Relaxed structures from a DFT study of these cases:
- the reaction Ni(HCOO)* + Cl* → Ni vacancy + NiCl(HCOO)(g) at a top Ni atom (originally bonded to 5 Cl) on NiCl2(10-14)
- the reaction Ni* + 2 Cl* → Ni vacancy + NiCl2(g) at a top Ni atom (originally bonded to 5 Cl) on NiCl2(10-14)
- the reaction Ni* + Cl* + HCOOH(g) → Ni(HCOO)* + HCl(g) at a top Ni atom (originally bonded to 5 Cl) on NiCl2(10-14)
- the etch reaction NiCl2(s) + HCOOH(g) → NiCl(HCOO)(g) + HCl(g) of bulk NiCl2 (R-3m)
- the reaction Ni* + 2 Cl* + HCOOH(g) → Ni vacancy + NiCl(HCOO)(g) + HCl(g) at a top Ni atom (originally bonded to 5 Cl) on NiCl2(10-14)
- a top Ni atom (originally bonded to 5 Cl) carrying 1 HCOO (the surface has 1 Cl fewer) on NiCl2(10-14)

They can include metastable forms and reference structures, such as a clean host or a free molecule. Learned potentials proposed many of the starting structures, and made any amorphous part.

A slab (1 C, 47 Cl, 1 H, 24 Ni and 2 O atoms, net moment 48 μB), relaxed in r2SCAN+rVV10 with the first 18 atoms held:
75
Lattice="12.4831 0 0 -4.6805 11.5724 0 0 0 27.5" pbc="T T F"
Cl 9.55 1.821 6
Cl 6.689 3.749 6
Cl 3.828 5.678 6
Cl 0.968 7.607 6
Cl -1.893 9.536 6
Cl 7.73 11.464 6
Cl 4.924 1.132 6.312
Cl 2.064 3.06 6.312
Cl -0.797 4.989 6.312
Cl 8.825 6.918 6.312
Cl 5.965 8.847 6.312
Cl 3.104 10.775 6.312
Ni 7.295 1.563 6.384
Ni 4.435 3.492 6.384
Ni 1.574 5.42 6.384
Ni -1.287 7.349 6.384
Ni 8.336 9.278 6.384
Ni 5.475 11.207 6.384
Cl 2.519 0.638 8.745
Ni 4.87 1.042 8.715
Cl 7.231 1.46 8.703
Ni 1.998 2.963 8.722
Cl 4.358 3.38 8.698
Cl 1.494 5.304 8.708
Cl 6.408 6.44 8.725
Ni 8.763 6.827 8.711
Cl -1.358 7.235 8.703
Cl 3.556 8.367 8.74
Ni 5.906 8.769 8.71
Cl 8.264 9.175 8.694
Cl 0.703 10.287 8.742
Ni 3.051 10.694 8.716
Cl 5.405 11.113 8.703
Cl -0.362 2.577 8.808
Cl 9.291 4.49 8.797
Ni -0.859 4.9 8.752
Ni 2.487 0.553 11.131
Cl 4.834 0.962 11.104
Cl 1.985 2.886 11.106
Cl 6.837 4.039 11.101
Cl 3.998 5.955 11.131
Ni 6.352 6.38 11.108
Cl 8.695 6.803 11.072
Cl 1.159 7.868 11.14
Ni 3.509 8.294 11.126
Cl 5.851 8.703 11.094
Cl -1.687 9.781 11.136
Ni 0.663 10.208 11.128
Cl 3.005 10.622 11.107
Cl 0.133 0.139 11.153
Ni -0.365 2.5 11.207
Ni 9.196 4.469 11.199
Cl -0.913 4.84 11.186
Cl 9.757 2.173 11.411
O 8.749 4.711 13.196
Ni 6.792 3.981 13.401
Ni 3.925 5.826 13.448
Cl 2.48 0.407 13.54
Cl 6.25 6.317 13.525
Ni 1.105 7.742 13.456
Cl 3.443 8.191 13.538
Ni -1.742 9.651 13.452
Cl 0.616 10.095 13.542
Ni -4.57 11.534 13.468
Cl -0.224 2.292 13.589
Ni 9.86 1.931 13.755
Cl 4.556 3.641 13.816
Cl 1.684 5.553 13.844
Cl -1.147 7.462 13.836
Cl 8.498 9.349 13.844
Cl 5.655 11.273 13.874
Cl 7.53 1.901 13.992
C 9.427 4.665 14.285
O 9.975 3.646 14.719
H 9.491 5.589 14.873

A slab (1 C, 47 Cl, 1 H, 24 Ni and 2 O atoms, net moment 48 μB), relaxed in r2SCAN+rVV10 with the first 18 atoms held:
75
Lattice="12.4831 0 0 -4.6805 11.5724 0 0 0 27.5" pbc="T T F"
Cl 9.55 1.821 6
Cl 6.689 3.749 6
Cl 3.828 5.678 6
Cl 0.968 7.607 6
Cl -1.893 9.536 6
Cl 7.73 11.464 6
Cl 4.924 1.132 6.312
Cl 2.064 3.06 6.312
Cl -0.797 4.989 6.312
Cl 8.825 6.918 6.312
Cl 5.965 8.847 6.312
Cl 3.104 10.775 6.312
Ni 7.295 1.563 6.384
Ni 4.435 3.492 6.384
Ni 1.574 5.42 6.384
Ni -1.287 7.349 6.384
Ni 8.336 9.278 6.384
Ni 5.475 11.207 6.384
Cl 2.52 0.637 8.745
Ni 4.871 1.043 8.715
Cl 7.231 1.46 8.703
Ni 1.999 2.964 8.722
Cl 4.359 3.38 8.698
Cl 1.494 5.304 8.707
Cl 6.408 6.439 8.725
Ni 8.764 6.828 8.71
Cl -1.357 7.235 8.703
Cl 3.556 8.367 8.739
Ni 5.906 8.77 8.709
Cl 8.264 9.176 8.694
Cl 0.704 10.287 8.742
Ni 3.051 10.694 8.716
Cl 5.405 11.113 8.703
Cl -0.362 2.577 8.807
Cl 9.291 4.49 8.796
Ni -0.859 4.9 8.752
Ni 2.488 0.553 11.132
Cl 4.835 0.963 11.104
Cl 1.986 2.887 11.106
Cl 6.837 4.041 11.101
Cl 3.998 5.955 11.13
Ni 6.353 6.381 11.108
Cl 8.696 6.804 11.072
Cl 1.159 7.868 11.14
Ni 3.509 8.294 11.126
Cl 5.851 8.704 11.094
Cl -1.687 9.781 11.136
Ni 0.663 10.208 11.129
Cl 3.006 10.622 11.107
Cl 0.134 0.14 11.152
Ni -0.364 2.5 11.207
Ni 9.197 4.47 11.198
Cl -0.912 4.841 11.186
Cl 9.758 2.174 11.41
O 8.747 4.71 13.196
Ni 6.794 3.985 13.4
Ni 3.927 5.825 13.448
Cl 2.48 0.407 13.54
Cl 6.251 6.319 13.524
Ni 1.104 7.741 13.456
Cl 3.443 8.191 13.538
Ni -1.743 9.649 13.451
Cl 0.615 10.093 13.542
Ni -4.569 11.534 13.467
Cl -0.223 2.293 13.589
Ni 9.863 1.933 13.754
Cl 4.559 3.642 13.819
Cl 1.684 5.552 13.842
Cl -1.148 7.459 13.836
Cl 8.497 9.348 13.844
Cl 5.656 11.274 13.872
Cl 7.533 1.903 13.993
C 9.421 4.664 14.287
O 9.978 3.649 14.718
H 9.474 5.586 14.881

A slab (1 C, 47 Cl, 1 H, 24 Ni and 2 O atoms, net moment 48 μB), relaxed in r2SCAN+rVV10 with the first 18 atoms held:
75
Lattice="12.4831 0 0 -4.6805 11.5724 0 0 0 27.5" pbc="T T F"
Cl 9.55 1.821 6
Cl 6.689 3.749 6
Cl 3.828 5.678 6
Cl 0.968 7.607 6
Cl -1.893 9.536 6
Cl 7.73 11.464 6
Cl 4.924 1.132 6.312
Cl 2.064 3.06 6.312
Cl -0.797 4.989 6.312
Cl 8.825 6.918 6.312
Cl 5.965 8.847 6.312
Cl 3.104 10.775 6.312
Ni 7.295 1.563 6.384
Ni 4.435 3.492 6.384
Ni 1.574 5.42 6.384
Ni -1.287 7.349 6.384
Ni 8.336 9.278 6.384
Ni 5.475 11.207 6.384
Ni 4.866 1.045 8.72
Cl 7.224 1.456 8.701
Ni 2.002 2.973 8.726
Cl 4.362 3.383 8.703
Ni -0.854 4.903 8.725
Cl 1.506 5.313 8.702
Cl 6.409 6.423 8.745
Ni 8.766 6.827 8.712
Cl -1.356 7.243 8.7
Ni 5.902 8.756 8.713
Cl 8.26 9.167 8.699
Cl 0.691 10.289 8.75
Ni 3.043 10.688 8.715
Cl 5.401 11.097 8.702
Cl 2.517 0.647 8.755
Cl -0.346 2.579 8.768
Cl 9.281 4.502 8.755
Cl 3.55 8.356 8.751
Cl 0.121 0.167 11.136
Ni 2.467 0.575 11.146
Cl 4.821 0.974 11.115
Cl 1.958 2.905 11.122
Ni 9.242 4.444 11.15
Cl -0.894 4.844 11.119
Ni 6.368 6.361 11.124
Cl 8.713 6.77 11.095
Ni 3.507 8.289 11.14
Cl 5.853 8.685 11.097
Ni 0.646 10.217 11.14
Cl 2.992 10.619 11.104
Cl 9.737 2.122 11.204
Ni -0.394 2.507 11.17
Cl 6.879 4.006 11.168
Cl 4.01 5.941 11.169
Cl 1.152 7.876 11.164
Cl -1.704 9.803 11.159
Ni -0.009 0.023 13.442
Ni 6.825 3.981 13.47
Cl 9.168 4.419 13.548
Ni 3.944 5.845 13.484
Cl 6.308 6.304 13.534
Ni 1.083 7.77 13.484
Ni -1.795 9.695 13.474
Cl 2.393 0.467 13.553
Ni 9.649 2.014 13.576
Cl -0.456 2.375 13.586
Cl 3.446 8.202 13.551
Cl 0.593 10.133 13.556
Cl 5.529 11.305 13.659
Cl 8.433 9.416 13.833
O 7.485 2.074 13.874
Cl 4.604 3.657 13.918
Cl 1.694 5.581 13.87
Cl -1.168 7.514 13.866
C 7.76 1.925 15.128
O 8.937 1.865 15.507
H 6.929 1.863 15.844

A slab (1 C, 47 Cl, 1 H, 24 Ni and 2 O atoms, net moment 48 μB), relaxed in r2SCAN+rVV10 with the first 18 atoms held:
75
Lattice="12.4831 0 0 -4.6805 11.5724 0 0 0 27.5" pbc="T T F"
Cl 9.55 1.821 6
Cl 6.689 3.749 6
Cl 3.828 5.678 6
Cl 0.968 7.607 6
Cl -1.893 9.536 6
Cl 7.73 11.464 6
Cl 4.924 1.132 6.312
Cl 2.064 3.06 6.312
Cl -0.797 4.989 6.312
Cl 8.825 6.918 6.312
Cl 5.965 8.847 6.312
Cl 3.104 10.775 6.312
Ni 7.295 1.563 6.384
Ni 4.435 3.492 6.384
Ni 1.574 5.42 6.384
Ni -1.287 7.349 6.384
Ni 8.336 9.278 6.384
Ni 5.475 11.207 6.384
Ni 4.865 1.042 8.718
Cl 7.223 1.456 8.702
Cl -0.351 2.566 8.745
Ni 2.003 2.968 8.714
Cl 4.362 3.381 8.702
Ni -0.859 4.9 8.714
Cl 1.5 5.309 8.699
Ni 8.766 6.833 8.726
Cl -1.358 7.242 8.701
Ni 5.907 8.757 8.726
Cl 8.264 9.174 8.702
Ni 3.045 10.689 8.721
Cl 5.403 11.099 8.703
Cl 2.514 0.638 8.753
Cl 9.275 4.506 8.757
Cl 6.421 6.433 8.768
Cl 3.557 8.365 8.755
Cl 0.696 10.286 8.753
Ni 2.468 0.573 11.142
Cl 4.819 0.97 11.109
Ni -0.392 2.502 11.126
Cl 1.953 2.897 11.099
Cl -0.893 4.828 11.098
Cl 4.013 5.961 11.136
Cl 8.725 6.774 11.12
Ni 3.509 8.289 11.147
Cl 5.858 8.693 11.121
Ni 0.647 10.217 11.142
Cl 2.997 10.621 11.116
Cl 0.102 0.16 11.169
Cl 9.72 2.09 11.167
Cl 6.898 4.034 11.205
Ni 9.235 4.447 11.15
Ni 6.373 6.361 11.17
Cl 1.148 7.881 11.159
Cl -1.712 9.807 11.166
Ni 3.927 5.787 13.442
Ni 0.039 0.062 13.488
Ni 9.712 2.032 13.469
Cl -0.422 2.423 13.538
Cl 9.24 4.368 13.547
Ni 1.078 7.757 13.475
Ni -1.787 9.7 13.483
Cl 2.407 0.484 13.553
Ni 6.831 3.911 13.574
Cl 6.274 6.252 13.585
Cl 3.438 8.177 13.554
Cl 0.591 10.134 13.557
Cl 4.504 3.579 13.658
Cl 1.667 5.561 13.832
O 7.696 1.927 13.867
Cl -1.178 7.518 13.867
Cl 8.435 9.45 13.873
Cl 5.567 11.423 13.917
C 7.453 2.121 15.123
O 6.957 3.188 15.505
H 7.704 1.323 15.835

A molecule (1 C, 1 Cl, 1 H, 1 Ni and 2 O atoms, net moment 2 μB), relaxed in r2SCAN+rVV10:
6
pbc="F F F"
Ni 0.527 1.054 0.069
Cl 0.579 3.091 0.377
O -0.064 -0.38 -1.144
C -0.293 -1.081 -0.114
O -0.056 -0.588 1.024
H -0.692 -2.096 -0.212

A molecule (1 C, 1 Cl, 1 H, 1 Ni and 2 O atoms), relaxed in r2SCAN+rVV10:
6
pbc="F F F"
Ni 0.089 -0.983 0.531
Cl -0.086 -2.15 2.191
O 0.391 -0.267 -1.192
C -0.002 0.837 -0.722
O -0.332 0.809 0.506
H -0.059 1.754 -1.313
